Relaxed crystal structures

ZrCl4 (Pca21), relaxed in HSE06+D3:
{"group": "Pca2_1", "cell": {"a": 6.183, "b": 7.313, "c": 11.848}, "sites": [["Zr", "4a", 0.0765, 0.1669, 0], ["Cl", "4a", 0.0764, 0.635, 0.3707], ["Cl", "4a", 0.0926, 0.1106, 0.3855], ["Cl", "4a", 0.2233, 0.3702, 0.128], ["Cl", "4a", 0.2511, 0.8926, 0.6164]]}

ZrICl3 (Pc), relaxed in HSE06+D3:
{"group": "Pc", "cell": {"a": 6.201, "b": 8.248, "c": 6.18, "beta": 102.59}, "sites": [["Zr", "2a", 0, 0.1493, 0], ["I", "2a", 0.2864, 0.3593, 0.2364], ["Cl", "2a", 0.7529, 0.3321, 0.7959], ["Cl", "2a", 0.2278, 0.9054, 0.2235], ["Cl", "2a", 0.7741, 0.9063, 0.7784]]}

Zr2Te3Cl8 (C2), relaxed in HSE06+D3:
{"group": "C2", "cell": {"a": 11.521, "b": 12.023, "c": 5.92, "beta": 103.57}, "sites": [["Zr", "2a", 0, 0.6, 0], ["Zr", "2b", 0, 0.3895, 0.5], ["Te", "2a", 0, 0.068, 0], ["Te", "4c", 0.0849, 0.9333, 0.3742], ["Cl", "4c", 0.1451, 0.7166, 0.92], ["Cl", "4c", 0.139, 0.2655, 0.4195], ["Cl", "4c", 0.1239, 0.4275, 0.8939], ["Cl", "4c", 0.1212, 0.5602, 0.3931]]}

ZrTe3Cl6 (P2), relaxed in HSE06+D3:
{"group": "P2", "cell": {"a": 7.142, "b": 7.206, "c": 5.779, "beta": 104.33}, "sites": [["Zr", "1d", 0.5, 0.454, 0.5], ["Te", "1a", 0, 0.1815, 0], ["Te", "2e", 0.1271, 0.9177, 0.7045], ["Cl", "2e", 0.3537, 0.1568, 0.2306], ["Cl", "2e", 0.2279, 0.4218, 0.67], ["Cl", "2e", 0.3375, 0.6659, 0.2112]]}

ZrPo3Cl6 (P2), relaxed in HSE06+D3:
{"group": "P2", "cell": {"a": 7.301, "b": 7.124, "c": 5.957, "beta": 104.45}, "sites": [["Zr", "1d", 0.5, 0.454, 0.5], ["Po", "1a", 0, 0.1906, 0], ["Po", "2e", 0.1316, 0.8999, 0.7124], ["Cl", "2e", 0.3594, 0.1661, 0.2323], ["Cl", "2e", 0.2273, 0.4282, 0.657], ["Cl", "2e", 0.3483, 0.6707, 0.2139]]}

ZrPoTe2Cl6 (P2), relaxed in HSE06+D3:
{"group": "P2", "cell": {"a": 7.171, "b": 7.224, "c": 5.796, "beta": 103.26}, "sites": [["Zr", "1d", 0.5, 0.454, 0.5], ["Po", "1a", 0, 0.1866, 0], ["Te", "2e", 0.1284, 0.9132, 0.7001], ["Cl", "2e", 0.3603, 0.162, 0.2317], ["Cl", "2e", 0.2247, 0.424, 0.6688], ["Cl", "2e", 0.3418, 0.6657, 0.2134]]}

Zr3Po3Cl14 (P1), relaxed in HSE06+D3:
{"group": "P1", "cell": {"a": 7.151, "b": 15.031, "c": 6.022, "alpha": 79.34, "beta": 105.34, "gamma": 104.56}, "sites": [["Zr", "1a", 0.5991, 0.2221, 0.4497], ["Zr", "1a", 0.4621, 0.6932, 0.8251], ["Zr", "1a", 0.2127, 0.5433, 0.3172], ["Po", "1a", 0.0656, 0.0876, 1.02], ["Po", "1a", 0.1126, 0.9413, 0.7755], ["Po", "1a", 0.8479, 0.9526, 0.3463], ["Cl", "1a", 0.4131, 0.0605, 0.253], ["Cl", "1a", 0.6975, 0.0817, 0.7775], ["Cl", "1a", 0.3119, 0.1834, 0.616], ["Cl", "1a", 0.8649, 0.2148, 0.2873], ["Cl", "1a", 0.4274, 0.3009, 0.1138], ["Cl", "1a", 0.7738, 0.3405, 0.6743], ["Cl", "1a", 0.7734, 0.7339, 1.0645], ["Cl", "1a", 0.4432, 0.8376, 0.5998], ["Cl", "1a", 0.2523, 0.4081, 0.5499], ["Cl", "1a", 0.9009, 0.5019, 1.0839], ["Cl", "1a", 0.4132, 0.5277, 1.0531], ["Cl", "1a", 0.107, 0.6225, 0.5766], ["Cl", "1a", 0.5736, 0.6233, 0.5587], ["Cl", "1a", 0.2637, 0.7166, 1.0828]]}

Zr5Po3Cl22 (P1), relaxed in HSE06+D3:
{"group": "P1", "cell": {"a": 7.222, "b": 20.818, "c": 6.066, "alpha": 82.22, "beta": 106.21, "gamma": 90.92}, "sites": [["Zr", "1a", 0.4898, 0.153, 0.4457], ["Zr", "1a", 0.1089, 0.482, 0.8145], ["Zr", "1a", 0.9392, 0.377, 0.307], ["Zr", "1a", 0.6269, 0.786, 0.8472], ["Zr", "1a", 0.4464, 0.6838, 0.3358], ["Po", "1a", 0.0276, 0.0598, 0.0176], ["Po", "1a", 0.1416, 0.9568, 0.7781], ["Po", "1a", 0.8724, 0.9681, 0.3443], ["Cl", "1a", 0.3866, 0.0383, 0.2531], ["Cl", "1a", 0.6618, 0.0545, 0.7769], ["Cl", "1a", 0.225, 0.124, 0.6084], ["Cl", "1a", 0.7564, 0.1475, 0.2881], ["Cl", "1a", 0.2759, 0.206, 0.1052], ["Cl", "1a", 0.6021, 0.2358, 0.6667], ["Cl", "1a", 0.4012, 0.5086, 0.0579], ["Cl", "1a", 0.0217, 0.5819, 0.5839], ["Cl", "1a", 0.0457, 0.2815, 0.541], ["Cl", "1a", 0.648, 0.3478, 0.0743], ["Cl", "1a", 0.1457, 0.3655, 0.0489], ["Cl", "1a", 0.7944, 0.431, 0.5638], ["Cl", "1a", 0.2551, 0.4317, 0.5555], ["Cl", "1a", 0.9004, 0.497, 0.0674], ["Cl", "1a", 0.9182, 0.8122, 0.0888], ["Cl", "1a", 0.5418, 0.8869, 0.6204], ["Cl", "1a", 0.5308, 0.5865, 0.5686], ["Cl", "1a", 0.1542, 0.6618, 0.0883], ["Cl", "1a", 0.6527, 0.6689, 0.0792], ["Cl", "1a", 0.3061, 0.7395, 0.5918], ["Cl", "1a", 0.7673, 0.735, 0.5845], ["Cl", "1a", 0.4222, 0.8044, 0.1014]]}

Zr3Po3Cl14 (P2), relaxed in HSE06+D3:
{"group": "P2", "cell": {"a": 13.419, "b": 7.224, "c": 5.958, "beta": 99.07}, "sites": [["Zr", "2e", 0.2645, 0.447, 0.4471], ["Zr", "1d", 0.5, 0.1198, 0.5], ["Po", "1a", 0, 0.1799, 0], ["Po", "2e", 0.071, 0.8957, 0.6957], ["Cl", "2e", 0.1902, 0.1558, 0.1945], ["Cl", "2e", 0.1201, 0.4165, 0.6301], ["Cl", "2e", 0.1873, 0.648, 0.1624], ["Cl", "2e", 0.3433, 0.6623, 0.7058], ["Cl", "2e", 0.3496, 0.1728, 0.6938], ["Cl", "2e", 0.4159, 0.3946, 0.2504], ["Cl", "2e", 0.4251, 0.9156, 0.2246]]}

Zr3Po3I2Cl12 (P2), relaxed in rev-vdW-DF2:
{"group": "P2", "cell": {"a": 14.132, "b": 7.439, "c": 6.103, "beta": 96.07}, "sites": [["Zr", "2e", 0.2678, 0.45, 0.4437], ["Zr", "1d", 0.5, 0.1439, 0.5], ["Po", "1a", 0, 0.1491, 0], ["Po", "2e", 0.0687, 0.87, 0.6827], ["I", "2e", 0.206, 0.1086, 0.178], ["Cl", "2e", 0.1257, 0.4037, 0.6185], ["Cl", "2e", 0.1954, 0.618, 0.1445], ["Cl", "2e", 0.3317, 0.6797, 0.6788], ["Cl", "2e", 0.3539, 0.1964, 0.6952], ["Cl", "2e", 0.4207, 0.4074, 0.2565], ["Cl", "2e", 0.4388, 0.9352, 0.2345]]}

Zr3Po3Cl14 (P-1), relaxed in HSE06+D3:
{"group": "P-1", "cell": {"a": 26.874, "b": 7.22, "c": 5.955, "alpha": 89.96, "beta": 99.24, "gamma": 90.05}, "sites": [["Zr", "2i", 0.9402, 0.1582, 0.983], ["Zr", "2i", 0.676, 0.1589, 0.0854], ["Zr", "2i", 0.558, 0.8321, 0.0353], ["Po", "2i", 0.8083, 0.8923, 0.534], ["Po", "2i", 0.844, 0.6081, 0.2297], ["Po", "2i", 0.7728, 0.6067, 0.8379], ["Cl", "2i", 0.9032, 0.8664, 0.7299], ["Cl", "2i", 0.7133, 0.8673, 0.338], ["Cl", "2i", 0.8681, 0.1294, 0.1637], ["Cl", "2i", 0.7481, 0.1284, 0.9029], ["Cl", "2i", 0.9017, 0.3558, 0.6926], ["Cl", "2i", 0.7146, 0.3588, 0.3722], ["Cl", "2i", 0.9794, 0.3785, 0.2365], ["Cl", "2i", 0.6367, 0.3753, 0.8272], ["Cl", "2i", 0.9841, 0.8889, 0.2231], ["Cl", "2i", 0.6331, 0.8858, 0.8395], ["Cl", "2i", 0.5169, 0.1119, 0.7792], ["Cl", "2i", 0.6005, 0.107, 0.2827], ["Cl", "2i", 0.5205, 0.633, 0.754], ["Cl", "2i", 0.5955, 0.6254, 0.3074]]}
